Relaxed structures: MgI2 on GeS

In the stack, the two sheets are strained by up to about 3% to share a cell.

The stack (Ge22I24Mg12S22), relaxed in r2SCAN+rVV10:
80
Lattice="14.2175 0 0 -6.7926 12.608 0 0 0 23.5446" pbc="T T F"
Ge 11.577 0.319 7.007
Ge 5.791 1.466 7
Ge 0.002 2.611 7.002
Ge 8.431 3.761 7.007
Ge 2.645 4.903 7.003
Ge -3.141 6.051 7.006
Ge 5.287 7.199 7.009
Ge -0.502 8.347 7.008
Ge 7.933 9.492 7.004
Ge 2.143 10.635 7.007
Ge -3.648 11.788 7
S 13.963 0.251 7.31
S 8.174 1.4 7.302
S 2.388 2.545 7.305
S 10.818 3.691 7.306
S 5.031 4.84 7.308
S -0.755 5.986 7.29
S 7.674 7.129 7.305
S 1.887 8.278 7.29
S -3.898 9.424 7.289
S 4.53 10.568 7.306
S -1.261 11.714 7.286
S 11.073 0.824 9.316
S 5.28 1.969 9.306
S -0.497 3.114 9.302
S 7.924 4.263 9.318
S 2.14 5.405 9.306
S 10.574 6.555 9.317
S 4.78 7.702 9.32
S -1 8.845 9.322
S 7.425 9.994 9.315
S 1.635 11.142 9.323
S -4.151 12.284 9.308
Ge 8.68 0.9 9.612
Ge 2.893 2.04 9.612
Ge 11.333 3.186 9.611
Ge 5.536 4.328 9.616
Ge -0.251 5.478 9.592
Ge 8.184 6.626 9.612
Ge 2.385 7.772 9.595
Ge -3.391 8.926 9.594
Ge 5.03 10.067 9.613
Ge -0.76 11.221 9.595
Ge -6.537 12.355 9.615
I 2.683 0.169 13.186
I 9.793 0.164 13.185
I -0.824 2.271 13.182
I 6.29 2.273 13.181
I 2.788 4.374 13.183
I 9.89 4.378 13.185
I -0.719 6.486 13.199
I 6.387 6.476 13.185
I -4.226 8.571 13.203
I 2.9 8.585 13.203
I -0.602 10.665 13.205
I 6.504 10.678 13.193
Mg 0.307 0.181 14.866
Mg 7.418 0.184 14.867
Mg 3.907 2.256 14.863
Mg 11.017 2.255 14.863
Mg 0.426 4.378 14.865
Mg 7.534 4.379 14.865
Mg -3.09 6.48 14.867
Mg 4.02 6.479 14.865
Mg 0.512 8.555 14.872
Mg 7.619 8.555 14.869
Mg -2.972 10.682 14.867
Mg 4.139 10.682 14.867
I 5.049 0.168 16.543
I 12.157 0.168 16.544
I 1.545 2.27 16.544
I 8.655 2.27 16.543
I -1.955 4.372 16.539
I 5.154 4.371 16.54
I 1.653 6.473 16.546
I 8.761 6.472 16.548
I -1.852 8.576 16.546
I 5.259 8.575 16.545
I -5.351 10.677 16.538
I 1.757 10.677 16.539
